Relaxed crystal structures

MnSc2S4 (Imma), relaxed in r2SCAN:
{"group": "Imma", "cell": {"a": 7.511, "b": 7.562, "c": 10.682}, "sites": [["Sc", "4a", 0, 0, 0], ["Sc", "4e", 0, 0.25, 0.6323], ["Mn", "4c", 0.25, 0.25, 0.25], ["S", "8h", 0, 0.0182, 0.2413], ["S", "8i", 0.2363, 0.25, 0.0058]]}

MnScZrS4 (Imma), relaxed in r2SCAN:
{"group": "Imma", "cell": {"a": 7.382, "b": 7.576, "c": 10.619}, "sites": [["Sc", "4a", 0, 0, 0], ["Mn", "4e", 0, 0.25, 0.626], ["Zr", "4c", 0.25, 0.25, 0.25], ["S", "8h", 0, 0.0083, 0.2446], ["S", "8i", 0.2388, 0.25, 0.0064]]}

CuScZrS4 (Imma), relaxed in r2SCAN:
{"group": "Imma", "cell": {"a": 7.381, "b": 7.361, "c": 10.427}, "sites": [["Sc", "4a", 0, 0, 0], ["Cu", "4e", 0, 0.25, 0.6207], ["Zr", "4c", 0.25, 0.25, 0.25], ["S", "8h", 0, 0.0054, 0.2487], ["S", "8i", 0.2435, 0.25, 0.0048]]}

YMnScS4 (Imma), relaxed in r2SCAN:
{"group": "Imma", "cell": {"a": 7.746, "b": 7.593, "c": 10.851}, "sites": [["Sc", "4a", 0, 0, 0], ["Mn", "4e", 0, 0.25, 0.623], ["Y", "4c", 0.25, 0.25, 0.25], ["S", "8h", 0, 0.0013, 0.239], ["S", "8i", 0.2321, 0.25, -0.0007]]}

YCuZrS4 (Imma), relaxed in r2SCAN:
{"group": "Imma", "cell": {"a": 7.47, "b": 7.608, "c": 10.704}, "sites": [["Y", "4a", 0, 0, 0], ["Cu", "4e", 0, 0.25, 0.6218], ["Zr", "4c", 0.25, 0.25, 0.25], ["S", "8h", 0, 0.0114, 0.2548], ["S", "8i", 0.2555, 0.25, 0.0108]]}

MnScTiS4 (Imma), relaxed in r2SCAN:
{"group": "Imma", "cell": {"a": 7.311, "b": 7.443, "c": 10.459}, "sites": [["Sc", "4a", 0, 0, 0], ["Mn", "4e", 0, 0.25, 0.6267], ["Ti", "4c", 0.25, 0.25, 0.25], ["S", "8h", 0, 0.019, 0.2467], ["S", "8i", 0.2413, 0.25, 0.0116]]}
